Relaxed crystal structures

Li4CaP2 (R-3m), relaxed in r2SCANh:
{"group": "R-3m", "cell": {"a": 4.218, "c": 22.57}, "sites": [["Li", "6c", 0, 0, 0.1368], ["Li", "6c", 0, 0, 0.4235], ["Ca", "3a", 0, 0, 0], ["P", "6c", 0, 0, 0.2498]]}

Rb4HgP2 (R-3m), relaxed in r2SCAN:
{"group": "R-3m", "cell": {"a": 5.924, "c": 27.776}, "sites": [["Rb", "6c", 0, 0, 0.2074], ["Rb", "6c", 0, 0, 0.3862], ["Hg", "3a", 0, 0, 0], ["P", "6c", 0, 0, 0.0862]]}
